Relaxed point defects in GaGe2Sb (I-42d)

Each is one defect in a periodic cell, named by the atoms that it adds and removes. Nearby atoms may have rearranged, and its site needn't be the most stable one. Unless it was free, the lattice is the bulk crystal's, which may come from another functional.

One Ga vacancy (Ga11Ge24Sb12, charge -1), loosely relaxed in r2SCAN+rVV10:
47
Lattice="2.947 -8.8411 -5.9169 2.947 8.8411 -5.9169 8.8411 -2.947 5.9169" pbc="T T T"
Ga 5.952 -2.888 -8.86
Ga 5.742 3.139 -8.672
Ge 4.541 -4.252 -7.378
Ge 7.474 -1.604 -7.407
Ge 4.434 1.568 -7.354
Ga 3.038 -2.924 -5.965
Ga 8.862 -2.961 -5.911
Sb 5.953 -0.03 -5.884
Ga 2.996 2.985 -5.898
Sb 5.692 -6.019 -5.757
Ge 3.263 -8.546 -5.638
Ge 7.503 -4.471 -4.511
Ge 13.546 -4.35 -4.484
Ge 4.248 -1.46 -4.393
Ge 10.142 -1.471 -4.419
Ge 7.558 1.516 -4.409
Ge 4.299 4.459 -4.421
Sb 5.674 -8.642 -3.081
Ga 8.828 -5.861 -2.962
Sb 11.81 -2.958 -2.988
Sb 5.957 -2.929 -2.978
Ga 8.851 0.018 -2.949
Ga 2.997 0.058 -2.899
Sb 5.897 2.963 -2.919
Ge 7.371 -7.255 -1.528
Ge 10.333 -4.594 -1.474
Ge 10.353 1.308 -1.478
Ge 7.408 4.593 -1.455
Ge 10.423 -10.553 -1.39
Ge 4.518 -4.55 -1.438
Ge 7.377 -1.269 -1.442
Ge 1.499 -1.219 -1.39
Ge 4.395 1.383 -1.368
Sb 8.855 -8.87 -0.02
Ga 5.991 -5.924 -0.002
Sb 8.893 -2.911 0.009
Ga 5.894 0.029 0.032
Sb 8.902 2.962 0.015
Sb 3.017 -2.888 0.051
Ge 10.514 -7.333 1.415
Ge 7.223 -4.39 1.482
Ge 10.526 -1.425 1.528
Ge 7.223 1.497 1.51
Ge 4.569 -1.343 1.606
Sb 8.895 -5.854 2.996
Ga 5.932 -2.925 2.993
Sb 8.869 0.039 3.01

One Ga vacancy (Ga11Ge24Sb12, charge -3), loosely relaxed in r2SCAN+rVV10:
47
Lattice="2.947 -8.8411 -5.9169 2.947 8.8411 -5.9169 8.8411 -2.947 5.9169" pbc="T T T"
Ga 5.869 -2.795 -9.017
Ge 4.426 -4.188 -7.511
Ge 7.373 -1.635 -7.424
Ge 4.404 1.653 -7.426
Sb 11.832 -0.125 -5.952
Sb 5.765 -5.91 -5.939
Ga 8.839 -2.947 -5.927
Sb 5.856 -0.008 -5.912
Ga 2.967 2.985 -5.925
Ge 3.89 -7.749 -4.88
Ge 13.677 -4.053 -4.704
Ge 7.494 -4.452 -4.482
Ge 4.29 4.487 -4.462
Ge 4.166 -1.475 -4.392
Ge 10.13 -1.483 -4.402
Ge 7.529 1.487 -4.436
Sb 5.82 -8.783 -3.063
Ga 2.982 -6.073 -3.142
Ga 8.822 -5.903 -2.963
Sb 5.877 -2.964 -2.968
Sb 11.801 -2.981 -2.986
Ga 8.829 0.011 -2.945
Sb 5.888 2.972 -2.948
Ga 2.828 -0.041 -2.847
Ge 4.411 -4.701 -1.554
Ge 7.38 -7.281 -1.487
Ge 10.29 -4.583 -1.468
Ge 7.336 -1.286 -1.46
Ge 4.372 1.332 -1.467
Ge 10.319 1.34 -1.482
Ge 7.409 4.597 -1.457
Ge 1.255 -1.122 -1.155
Ge 10.693 -10.758 -1.086
Ga 5.939 -5.908 -0.02
Ga 11.781 -5.926 -0.026
Sb 3.025 -2.913 -0.04
Sb 8.834 -2.925 0.022
Ga 5.872 0.046 0.024
Sb 8.942 3.031 0.049
Ge 10.459 -7.42 1.46
Ge 7.208 -4.445 1.535
Ge 10.499 -1.432 1.52
Ge 7.243 1.508 1.477
Ge 4.671 -1.473 1.592
Sb 8.927 -5.864 2.991
Sb 8.781 -0.038 3.01
Ga 6.078 -2.904 3.116

One Ga vacancy (Ga11Ge24Sb12, charge -2, atomic moments summing to 0.6 μB), loosely relaxed in r2SCAN+rVV10:
47
Lattice="2.947 -8.8411 -5.9169 2.947 8.8411 -5.9169 8.8411 -2.947 5.9169" pbc="T T T"
Ga 5.858 -2.796 -8.985
Ge 4.446 -4.213 -7.487
Ge 7.383 -1.635 -7.417
Ge 4.403 1.645 -7.422
Sb 5.767 -5.936 -5.911
Ga 8.842 -2.95 -5.922
Sb 11.82 -0.091 -5.945
Sb 5.87 -0.008 -5.916
Ga 2.957 2.995 -5.926
Ge 3.878 -7.829 -4.921
Ge 13.641 -4.067 -4.661
Ge 7.505 -4.461 -4.48
Ge 4.193 -1.494 -4.406
Ge 10.128 -1.475 -4.408
Ge 7.522 1.488 -4.429
Ge 4.266 4.486 -4.45
Ga 2.97 -6.075 -3.123
Sb 5.814 -8.775 -3.042
Ga 8.832 -5.908 -2.966
Sb 5.891 -2.97 -2.965
Sb 11.787 -2.977 -2.974
Sb 5.886 2.982 -2.951
Ga 2.899 0.006 -2.895
Ga 8.829 0.01 -2.946
Ge 4.404 -4.692 -1.562
Ge 7.37 -7.253 -1.492
Ge 10.294 -4.596 -1.466
Ge 7.348 -1.295 -1.452
Ge 4.396 1.342 -1.456
Ge 10.303 1.345 -1.477
Ge 7.401 4.597 -1.461
Ge 10.618 -10.717 -1.159
Ge 1.376 -1.11 -1.224
Ga 5.925 -5.911 -0.008
Ga 11.795 -5.929 -0.03
Sb 3.018 -2.921 -0.006
Sb 8.841 -2.938 0.029
Ga 5.88 0.03 0.021
Sb 8.924 3.035 0.059
Ge 10.474 -7.402 1.464
Ge 7.194 -4.443 1.523
Ge 10.5 -1.426 1.508
Ge 7.234 1.492 1.479
Ge 4.654 -1.459 1.589
Sb 8.909 -5.845 3.018
Sb 8.791 -0.031 3.007
Ga 6.037 -2.922 3.089

One Ge vacancy (Ga12Ge23Sb12, charge -2), loosely relaxed in r2SCAN+rVV10:
47
Lattice="2.947 -8.8411 -5.9169 2.947 8.8411 -5.9169 8.8411 -2.947 5.9169" pbc="T T T"
Ga 5.882 -2.89 -8.91
Ga 5.761 2.971 -8.811
Ge 7.433 -1.625 -7.457
Ge 4.507 -4.314 -7.436
Ge 4.388 1.545 -7.38
Ga 3.006 -2.992 -6.006
Ga 8.84 -2.969 -5.951
Sb 11.789 -0.074 -5.983
Sb 5.913 -0.059 -5.915
Sb 5.67 -6.083 -5.811
Ga 3.367 -8.373 -5.479
Ge 7.482 -4.505 -4.571
Ge 13.555 -4.285 -4.541
Ge 4.26 4.45 -4.46
Ge 4.211 -1.51 -4.438
Ge 10.122 -1.493 -4.442
Ge 7.525 1.491 -4.445
Sb 5.633 -8.652 -3.143
Ga 8.783 -5.913 -3.004
Sb 5.921 -2.987 -3.026
Sb 11.767 -3.005 -3
Ga 8.82 -0.005 -2.977
Sb 5.861 2.944 -2.96
Ga 2.942 -0.017 -2.928
Ge 7.339 -7.308 -1.554
Ge 10.291 -4.65 -1.51
Ge 4.474 -4.636 -1.515
Ge 7.347 -1.324 -1.484
Ge 10.308 1.309 -1.502
Ge 7.385 4.567 -1.49
Ge 10.46 -10.623 -1.358
Ge 4.375 1.327 -1.438
Ge 1.433 -1.182 -1.331
Ga 5.975 -5.951 -0.038
Sb 8.857 -2.964 -0.019
Sb 2.982 -2.93 -0.023
Ga 5.866 -0.016 -0.012
Ga 11.787 0.023 -0.007
Sb 8.881 2.968 0.018
Ge 10.482 -7.385 1.391
Ge 7.182 -4.426 1.471
Ge 10.496 -1.469 1.493
Ge 7.192 1.462 1.458
Ge 4.533 -1.392 1.552
Sb 8.891 -5.86 2.998
Ga 5.926 -2.923 2.99
Sb 8.814 -0.015 2.961

One Ge vacancy (Ga12Ge23Sb12, charge -4), loosely relaxed in r2SCAN+rVV10:
47
Lattice="2.947 -8.8411 -5.9169 2.947 8.8411 -5.9169 8.8411 -2.947 5.9169" pbc="T T T"
Ga 5.833 -2.807 -9.062
Ge 4.394 -4.216 -7.558
Ge 7.34 -1.653 -7.459
Ge 4.361 1.641 -7.455
Sb 5.744 -5.934 -5.985
Ga 8.812 -2.959 -5.959
Sb 11.878 -0.196 -6.013
Sb 5.819 -0.022 -5.938
Ga 3.91 -7.779 -4.882
Ge 13.626 -4.063 -4.762
Ge 7.477 -4.478 -4.529
Ge 10.114 -1.476 -4.463
Ge 7.498 1.48 -4.473
Ge 4.255 4.483 -4.52
Ge 4.129 -1.502 -4.415
Ga 2.977 -6.139 -3.179
Sb 5.816 -8.836 -3.12
Ga 8.767 -5.959 -2.999
Sb 5.835 -3.017 -3.005
Sb 11.757 -2.996 -3.024
Ga 8.787 -0.015 -2.988
Sb 5.847 2.96 -2.989
Ga 2.784 -0.05 -2.869
Ge 4.344 -4.735 -1.573
Ge 7.348 -7.366 -1.514
Ge 10.253 -4.627 -1.514
Ge 7.3 -1.33 -1.503
Ge 4.346 1.312 -1.506
Ge 10.272 1.325 -1.526
Ge 7.376 4.576 -1.503
Ge 1.165 -0.997 -1.126
Ge 10.756 -10.983 -1.046
Ga 11.751 -5.959 -0.056
Ga 5.925 -5.938 -0.071
Sb 2.974 -2.875 -0.085
Sb 8.814 -2.957 -0.011
Ga 5.838 0.003 -0.006
Ga 11.754 0.024 -0.044
Sb 8.884 2.999 0.023
Ge 10.447 -7.474 1.438
Ge 7.202 -4.512 1.495
Ge 10.464 -1.439 1.493
Ge 7.217 1.454 1.452
Ge 4.663 -1.547 1.568
Sb 8.933 -5.89 2.975
Sb 8.727 -0.105 3.013
Ga 6.093 -2.966 3.085

One Ge vacancy (Ga12Ge23Sb12, charge -1, atomic moments summing to 0.5 μB), loosely relaxed in r2SCAN+rVV10:
47
Lattice="2.947 -8.8411 -5.9169 2.947 8.8411 -5.9169 8.8411 -2.947 5.9169" pbc="T T T"
Ga 5.921 -2.922 -8.861
Ga 5.686 3.097 -8.693
Ge 4.487 -4.306 -7.427
Ge 7.452 -1.647 -7.421
Ge 4.386 1.538 -7.354
Sb 11.742 -0.065 -5.962
Ga 8.821 -3.016 -5.918
Sb 5.931 -0.061 -5.916
Ga 2.965 2.97 -5.903
Sb 5.592 -6.135 -5.845
Ga 3.28 -8.584 -5.722
Ge 7.419 -4.55 -4.56
Ge 13.569 -4.32 -4.453
Ge 4.219 -1.511 -4.464
Ge 10.102 -1.516 -4.422
Ge 7.529 1.486 -4.431
Ge 4.281 4.45 -4.438
Sb 5.617 -8.706 -3.133
Ga 8.768 -5.922 -3.02
Sb 5.909 -2.979 -3.026
Sb 11.771 -2.998 -2.984
Ga 2.996 0.008 -2.978
Ga 8.835 0.004 -2.961
Sb 5.893 2.963 -2.941
Ge 7.316 -7.298 -1.571
Ge 10.265 -4.653 -1.515
Ge 4.487 -4.603 -1.475
Ge 7.344 -1.314 -1.492
Ge 10.342 1.308 -1.489
Ge 7.406 4.592 -1.469
Ge 10.432 -10.52 -1.401
Ge 1.551 -1.253 -1.425
Ge 4.374 1.346 -1.448
Ga 11.826 -5.931 -0.096
Ga 5.967 -5.954 -0.022
Sb 8.852 -2.95 -0.028
Sb 3.023 -2.93 0.021
Ga 5.87 0.01 -0.034
Sb 8.923 2.986 0.003
Ge 10.467 -7.378 1.386
Ge 7.202 1.495 1.431
Ge 7.194 -4.412 1.47
Ge 10.489 -1.466 1.487
Ge 4.568 -1.36 1.564
Sb 8.822 0.026 2.931
Sb 8.889 -5.857 2.989
Ga 5.934 -2.916 2.991

One Ge vacancy (Ga12Ge23Sb12, charge -3, atomic moments summing to 0.6 μB), loosely relaxed in r2SCAN+rVV10:
47
Lattice="2.947 -8.8411 -5.9169 2.947 8.8411 -5.9169 8.8411 -2.947 5.9169" pbc="T T T"
Ga 5.814 -2.79 -9.062
Ga 5.889 2.733 -9.05
Ge 4.408 -4.241 -7.561
Ge 7.339 -1.661 -7.462
Ge 4.356 1.61 -7.452
Sb 5.742 -5.955 -5.981
Ga 8.807 -2.974 -5.96
Sb 11.864 -0.191 -5.959
Sb 5.827 -0.036 -5.939
Ga 3.868 -7.823 -4.925
Ge 13.61 -4.046 -4.772
Ge 7.484 -4.504 -4.532
Ge 7.484 1.482 -4.473
Ge 4.235 4.486 -4.521
Ge 4.149 -1.524 -4.424
Ge 10.092 -1.491 -4.449
Sb 5.801 -8.808 -3.082
Ga 8.782 -5.97 -3.002
Sb 5.865 -3.023 -3.015
Sb 11.743 -3.009 -3.023
Ga 8.778 -0.006 -2.988
Sb 5.838 2.971 -3
Ga 2.834 -0.04 -2.895
Ge 4.385 -4.736 -1.581
Ge 7.38 -7.361 -1.501
Ge 10.255 -4.645 -1.513
Ge 7.311 -1.339 -1.498
Ge 4.369 1.316 -1.509
Ge 10.265 1.329 -1.522
Ge 7.365 4.563 -1.502
Ge 10.673 -10.938 -1.113
Ge 1.267 -0.979 -1.126
Ga 5.948 -5.959 -0.05
Ga 11.775 -5.963 -0.072
Sb 2.983 -2.904 -0.062
Sb 8.824 -2.966 -0.015
Ga 5.856 0.004 -0.017
Ga 11.749 0.025 -0.045
Sb 8.882 2.999 0.026
Ge 10.458 -7.427 1.449
Ge 7.181 -4.479 1.489
Ge 10.478 -1.457 1.482
Ge 7.221 1.444 1.455
Ge 4.639 -1.503 1.556
Sb 8.903 -5.841 3.026
Sb 8.747 -0.113 2.995
Ga 6.03 -2.955 3.069

One Ge vacancy (Ga12Ge23Sb12, charge -5, atomic moments summing to 0.4 μB), relaxed in r2SCAN+rVV10:
47
Lattice="2.947 -8.8411 -5.9169 2.947 8.8411 -5.9169 8.8411 -2.947 5.9169" pbc="T T T"
Ga 5.861 -2.814 -9.064
Ge 4.391 -4.212 -7.575
Ge 7.351 -1.647 -7.458
Ge 4.375 1.651 -7.455
Sb 5.727 -5.943 -5.995
Ga 8.816 -2.957 -5.952
Sb 5.812 -0.033 -5.928
Ga 3.873 -7.78 -4.874
Ge 13.664 -4.068 -4.769
Ge 7.47 -4.488 -4.544
Ge 10.127 -1.477 -4.462
Ge 7.508 1.465 -4.466
Ge 4.277 4.482 -4.526
Ge 4.105 -1.522 -4.407
Ga 2.979 -6.119 -3.193
Sb 5.813 -8.806 -3.113
Ga 8.756 -5.961 -3.004
Sb 5.833 -3.029 -3.002
Sb 11.777 -2.994 -3.027
Ga 8.82 -0.012 -2.977
Sb 5.865 2.959 -2.985
Ga 2.764 -0.056 -2.862
Ge 4.361 -4.758 -1.555
Ge 7.335 -7.319 -1.487
Ge 10.255 -4.635 -1.523
Ge 7.301 -1.324 -1.511
Ge 4.344 1.304 -1.514
Ge 10.301 1.35 -1.528
Ge 7.39 4.585 -1.495
Ge 1.154 -0.953 -1.082
Sb 8.906 -9.052 -0.158
Ga 11.735 -5.983 -0.057
Ga 5.907 -5.938 -0.066
Sb 2.981 -2.878 -0.119
Sb 8.803 -2.966 -0.016
Ga 5.822 -0.015 -0.004
Ga 11.765 0.027 -0.042
Sb 8.889 2.995 0.042
Ge 10.411 -7.493 1.427
Ge 7.175 -4.502 1.503
Ge 10.462 -1.446 1.481
Ge 7.194 1.44 1.45
Ge 4.652 -1.545 1.585
Sb 8.948 -5.848 2.962
Sb 8.72 -0.116 3.012
Ga 6.104 -2.937 3.095
Ge 7.833 -2.169 4.879

One Sb vacancy (Ga12Ge24Sb11, charge -1), loosely relaxed in r2SCAN+rVV10:
47
Lattice="2.947 -8.8411 -5.9169 2.947 8.8411 -5.9169 8.8411 -2.947 5.9169" pbc="T T T"
Ga 5.923 -2.882 -8.865
Sb 8.823 -0.03 -8.89
Ga 5.862 2.898 -8.857
Ge 4.475 -4.205 -7.379
Ge 7.107 -1.345 -7.301
Ge 4.716 1.37 -7.246
Sb 5.935 -5.825 -5.866
Ga 8.706 -2.803 -5.945
Ga 3.164 -2.72 -5.891
Ga 8.617 2.693 -5.892
Ga 2.981 2.818 -5.947
Sb 5.877 5.844 -5.934
Ge 4.793 -0.964 -4.626
Ge 7.059 1.005 -4.585
Ge 13.42 -4.426 -4.476
Ge 10.181 -1.437 -4.466
Ge 4.271 -7.345 -4.446
Ge 7.562 -4.321 -4.358
Ge 4.218 4.372 -4.43
Sb 11.845 -2.88 -2.954
Ga 8.749 -0.051 -3.029
Ga 3.067 -0.031 -3.023
Sb 5.871 2.873 -2.986
Sb 11.787 2.906 -2.973
Ga 8.799 5.879 -2.963
Ga 8.866 -5.859 -2.915
Sb 5.841 -2.869 -2.949
Ge 10.324 -10.496 -1.494
Ge 7.33 -7.201 -1.477
Ge 4.411 -4.636 -1.486
Ge 1.516 -1.318 -1.529
Ge 10.272 1.231 -1.548
Ge 7.267 4.625 -1.502
Ge 10.381 -4.538 -1.447
Ge 7.393 -1.359 -1.436
Ge 4.385 1.327 -1.43
Sb 8.902 -8.786 -0.023
Ga 0.049 0.004 -0.031
Ga 5.91 0.002 -0.017
Sb 8.81 2.945 -0.033
Sb 8.778 -3.035 0.066
Ge 4.586 -1.493 1.447
Ge 10.618 -7.278 1.472
Ge 7.049 -4.576 1.514
Ge 10.473 -1.521 1.514
Ge 7.179 1.479 1.5
Sb 8.86 0.022 2.973

One Sb vacancy (Ga12Ge24Sb11, charge -3), loosely relaxed in r2SCAN+rVV10:
47
Lattice="2.947 -8.8411 -5.9169 2.947 8.8411 -5.9169 8.8411 -2.947 5.9169" pbc="T T T"
Ga 5.844 -2.853 -8.798
Sb 8.737 -0.065 -8.795
Ga 5.898 2.851 -8.745
Ge 4.366 -4.243 -7.381
Ge 6.818 -1.276 -7.101
Ge 5.035 1.246 -6.986
Sb 5.909 -5.885 -5.952
Ga 8.637 -2.777 -5.919
Ga 3.098 2.842 -5.942
Sb 5.91 5.872 -5.913
Ga 3.043 -2.839 -5.798
Ga 8.773 2.81 -5.812
Ge 4.691 -1.235 -4.764
Ge 7.082 1.255 -4.787
Ge 4.28 -7.35 -4.415
Ge 7.533 -4.399 -4.41
Ge 13.375 -4.394 -4.433
Ge 10.132 -1.471 -4.418
Ge 4.215 4.459 -4.386
Ga 8.696 0.101 -3.153
Ga 3.097 -0.118 -3.122
Ga 8.858 -5.914 -2.95
Sb 5.809 -2.93 -3.007
Sb 5.943 2.957 -3.03
Ga 8.824 5.895 -2.965
Sb 11.878 -2.834 -2.862
Sb 11.8 2.938 -2.949
Ge 7.365 -1.318 -1.558
Ge 4.421 1.317 -1.558
Ge 10.325 -10.505 -1.476
Ge 7.337 -7.208 -1.479
Ge 10.378 -4.612 -1.497
Ge 1.547 -1.29 -1.517
Ge 10.284 1.229 -1.545
Ge 7.242 4.692 -1.483
Ge 4.483 -4.631 -1.437
Ga 5.892 -0.002 -0.068
Sb 8.861 -8.828 0.014
Sb 8.834 -2.975 -0.047
Ga 0.048 -0.006 0.001
Sb 8.812 2.974 -0.042
Ge 10.533 -1.539 1.438
Ge 7.165 -4.463 1.472
Ge 4.574 -1.437 1.49
Ge 7.192 1.453 1.455
Ge 10.566 -7.388 1.552
Sb 8.869 -0.042 2.918

One Sb vacancy (Ga12Ge24Sb11, charge -2, atomic moments summing to 0.6 μB), loosely relaxed in r2SCAN+rVV10:
47
Lattice="2.947 -8.8411 -5.9169 2.947 8.8411 -5.9169 8.8411 -2.947 5.9169" pbc="T T T"
Sb 8.779 -0.033 -8.859
Ga 5.884 -2.876 -8.844
Ga 5.874 2.877 -8.827
Ge 4.414 -4.204 -7.371
Ge 6.969 -1.279 -7.251
Ge 4.835 1.265 -7.211
Sb 5.927 -5.849 -5.923
Ga 8.66 -2.774 -5.928
Ga 3.062 2.816 -5.934
Sb 5.887 5.853 -5.925
Ga 3.097 -2.774 -5.821
Ga 8.715 2.769 -5.849
Ge 4.699 -1.143 -4.653
Ge 7.15 1.159 -4.647
Ge 4.273 -7.336 -4.451
Ge 13.403 -4.42 -4.467
Ge 7.536 -4.352 -4.381
Ge 10.15 -1.444 -4.442
Ge 4.229 4.402 -4.403
Ga 3.07 -0.085 -3.054
Ga 8.755 0.034 -3.058
Sb 5.809 -2.906 -2.963
Sb 5.924 2.912 -3.002
Sb 11.801 2.918 -2.963
Ga 8.806 5.886 -2.962
Ga 8.858 -5.88 -2.94
Sb 11.839 -2.888 -2.93
Ge 10.323 -10.5 -1.489
Ge 7.332 -7.197 -1.483
Ge 4.437 -4.652 -1.457
Ge 10.37 -4.59 -1.457
Ge 1.521 -1.305 -1.513
Ge 7.382 -1.334 -1.496
Ge 10.311 1.225 -1.523
Ge 4.408 1.318 -1.498
Ge 7.246 4.668 -1.48
Sb 8.877 -8.808 -0.013
Sb 8.811 -2.996 0.021
Ga 0.042 0 -0.019
Ga 5.902 0 -0.039
Sb 8.809 2.954 -0.039
Ge 10.584 -7.336 1.494
Ge 7.112 -4.512 1.497
Ge 4.576 -1.468 1.465
Ge 10.512 -1.525 1.495
Ge 7.185 1.467 1.479
Sb 8.865 0.002 2.955

One Sb vacancy (Ga12Ge24Sb11, charge -4, atomic moments summing to 0.6 μB), loosely relaxed in r2SCAN+rVV10:
47
Lattice="2.947 -8.8411 -5.9169 2.947 8.8411 -5.9169 8.8411 -2.947 5.9169" pbc="T T T"
Sb 8.767 -0.089 -8.796
Ga 5.919 -2.822 -8.737
Ga 5.839 2.833 -8.71
Ge 4.384 -4.227 -7.37
Ge 6.927 -1.249 -7.028
Ge 4.881 1.24 -6.963
Ga 8.672 -2.813 -5.96
Ga 3.089 2.884 -5.977
Sb 5.903 -5.895 -5.94
Sb 11.799 0.005 -5.894
Sb 5.908 5.864 -5.907
Ga 3.029 -2.837 -5.801
Ga 8.766 2.793 -5.826
Ge 4.667 -1.191 -4.811
Ge 7.082 1.197 -4.829
Ge 4.273 -7.358 -4.378
Ge 7.532 -4.395 -4.414
Ge 13.407 -4.386 -4.385
Ge 10.117 -1.49 -4.422
Ge 4.199 4.46 -4.362
Ga 8.697 0.112 -3.168
Ga 3.084 -0.113 -3.137
Sb 5.958 2.938 -3.057
Ga 8.85 -5.91 -2.961
Sb 5.785 -2.919 -3.036
Sb 11.792 2.936 -2.951
Ga 8.833 5.882 -2.97
Sb 11.859 -2.825 -2.86
Ge 7.367 -1.328 -1.581
Ge 4.422 1.318 -1.565
Ge 10.326 -10.503 -1.472
Ge 7.348 -7.215 -1.489
Ge 10.366 -4.613 -1.5
Ge 1.544 -1.287 -1.515
Ge 10.271 1.234 -1.534
Ge 7.268 4.656 -1.478
Ge 4.473 -4.638 -1.447
Ga 5.903 -0.005 -0.084
Sb 8.838 -2.965 -0.041
Ga 0.051 -0.002 0.015
Sb 8.841 2.986 -0.028
Ge 10.537 -1.498 1.439
Ge 7.195 1.462 1.445
Ge 10.564 -7.384 1.547
Ge 7.167 -4.472 1.455
Ge 4.595 -1.439 1.479
Sb 8.863 -0.027 2.929

One interstitial Ge atom (Ga12Ge25Sb12, charge -2), relaxed in r2SCAN+rVV10:
49
Lattice="2.947 -8.8411 -5.9169 2.947 8.8411 -5.9169 8.8411 -2.947 5.9169" pbc="T T T"
Ga 5.889 -2.992 -8.991
Ga 5.781 3.118 -8.797
Sb 9.032 -0.443 -8.74
Ge 4.344 -4.09 -7.483
Ge 4.437 1.597 -7.418
Ge 7.307 -1.832 -7.317
Sb 6.059 -5.396 -5.963
Ga 2.961 -2.845 -5.877
Ga 9.034 -2.85 -5.944
Sb 5.969 0.011 -5.918
Ga 3.004 2.96 -5.944
Ge 4.905 -8.467 -4.994
Ge 13.372 -4.469 -4.468
Ge 10.287 -1.339 -4.506
Ge 4.273 -1.382 -4.389
Ge 7.554 1.578 -4.426
Ge 4.341 4.384 -4.438
Ge 7.764 -4.134 -4.349
Ge 4.911 -6.369 -3.848
Sb 11.768 2.727 -3.139
Ga 8.808 -5.858 -2.955
Sb 11.751 -2.965 -2.978
Ga 8.82 -0.01 -3.034
Sb 5.873 -2.892 -2.9
Ga 2.89 0.01 -2.894
Sb 5.738 2.757 -2.866
Ga 8.992 5.63 -2.868
Ge 6.713 -6.796 -2.138
Ge 1.274 -1.423 -1.679
Ge 7.308 -1.187 -1.464
Ge 10.292 1.215 -1.503
Ge 7.323 4.457 -1.522
Ge 10.245 -10.481 -1.408
Ge 10.253 -4.561 -1.424
Ge 4.221 -4.4 -1.353
Ge 3.744 0.936 -0.763
Sb 8.744 -8.65 -0.228
Ga 5.783 -5.81 -0.107
Ga 11.646 5.72 -0.117
Sb 8.807 -2.857 0.02
Sb 8.802 2.855 0
Sb 2.846 -2.737 0.069
Ga 5.82 -0.004 0.121
Ge 10.527 -7.461 1.324
Ge 7.227 -4.537 1.412
Ge 10.522 -1.423 1.504
Ge 4.834 -1.746 1.559
Ge 7.171 1.451 1.554
Sb 8.822 -0.031 3.021

One interstitial Ge atom (Ga12Ge25Sb12, charge +1, atomic moments summing to 0.6 μB), relaxed in r2SCAN+rVV10:
49
Lattice="2.947 -8.8411 -5.9169 2.947 8.8411 -5.9169 8.8411 -2.947 5.9169" pbc="T T T"
Ga 5.904 -2.915 -8.864
Sb 8.846 -0.004 -8.87
Ga 5.89 2.928 -8.873
Ge 7.36 -1.618 -7.373
Ge 4.413 1.644 -7.394
Ge 4.489 -4.219 -7.347
Ga 2.984 -8.83 -5.907
Sb 5.921 -5.91 -5.91
Ga 2.957 -2.977 -5.916
Ga 8.823 -2.905 -5.911
Sb 5.882 0.016 -5.918
Sb 11.788 -0.01 -5.895
Ga 2.998 2.998 -5.929
Ge 4.263 -7.364 -4.419
Ge 7.566 -4.425 -4.449
Ge 13.466 -4.369 -4.402
Ge 4.261 -1.495 -4.448
Ge 10.133 -1.474 -4.412
Ge 7.532 1.492 -4.437
Ge 4.247 4.463 -4.411
Sb 5.863 -3.02 -2.995
Ga 8.852 0.034 -2.978
Sb 5.928 3.012 -2.968
Ga 8.795 -5.857 -2.912
Sb 11.783 -2.946 -2.949
Ga 3.074 -0.044 -2.904
Ge 7.374 -7.219 -1.465
Ge 4.403 -4.628 -1.46
Ge 10.366 -4.644 -1.49
Ge 1.525 -1.26 -1.457
Ge 7.343 -1.349 -1.53
Ge 4.488 1.365 -1.495
Ge 10.376 1.42 -1.518
Ge 7.349 4.719 -1.504
Ge 10.303 -10.526 -1.429
Ga 5.905 -5.912 -0.018
Sb 8.851 -3.039 -0.013
Sb 2.96 -2.946 -0.006
Ga 5.878 -0.014 -0.016
Sb 8.838 3.104 -0.023
Ge 8.877 0.014 0.107
Ge 10.514 -7.38 1.481
Ge 7.171 -4.437 1.481
Ge 4.597 -1.465 1.486
Ge 10.55 -1.515 1.538
Ge 7.189 1.521 1.518
Sb 8.926 -5.805 2.896
Ga 5.92 -2.923 2.93
Sb 8.863 0.001 3.093

One interstitial Ge atom (Ga12Ge25Sb12, charge -1, atomic moments summing to 0.6 μB), loosely relaxed in r2SCAN+rVV10:
49
Lattice="2.947 -8.8411 -5.9169 2.947 8.8411 -5.9169 8.8411 -2.947 5.9169" pbc="T T T"
Ga 5.892 -3.001 -8.981
Ga 5.751 3.01 -8.825
Sb 9.036 -0.384 -8.727
Ge 4.335 -4.103 -7.461
Ge 4.402 1.58 -7.38
Ge 7.298 -1.8 -7.337
Ga 9.014 -2.856 -5.968
Sb 6.015 -5.459 -5.939
Ga 2.951 -2.834 -5.876
Sb 5.954 0.003 -5.909
Ga 2.986 2.975 -5.932
Ge 4.977 -8.506 -5.113
Ge 13.379 -4.465 -4.459
Ge 10.264 -1.37 -4.494
Ge 7.731 -4.152 -4.371
Ge 4.277 -1.398 -4.388
Ge 7.555 1.552 -4.425
Ge 4.331 4.383 -4.433
Ge 4.987 -6.416 -3.717
Sb 11.766 2.735 -3.126
Ga 8.846 -5.836 -2.974
Sb 11.764 -2.968 -2.977
Ga 8.823 -0.023 -3.028
Sb 5.88 -2.886 -2.898
Ga 2.877 -0.007 -2.922
Sb 5.759 2.766 -2.881
Ga 8.969 5.642 -2.878
Ge 6.814 -6.796 -2.011
Ge 1.242 -1.396 -1.667
Ge 7.32 -1.196 -1.459
Ge 10.286 1.219 -1.504
Ge 7.324 4.456 -1.514
Ge 10.208 -10.444 -1.44
Ge 10.257 -4.543 -1.426
Ge 4.21 -4.411 -1.415
Ge 3.821 0.949 -0.854
Sb 8.728 -8.648 -0.194
Ga 5.745 -5.775 -0.067
Ga 11.607 5.782 -0.106
Sb 8.812 -2.859 0.023
Sb 8.817 2.867 -0.003
Sb 2.824 -2.746 0.051
Ga 5.849 0.009 0.114
Ge 10.531 -7.457 1.33
Ge 7.233 -4.523 1.411
Ge 4.815 -1.714 1.538
Ge 10.516 -1.426 1.499
Ge 7.189 1.461 1.545
Sb 8.828 -0.025 3.006
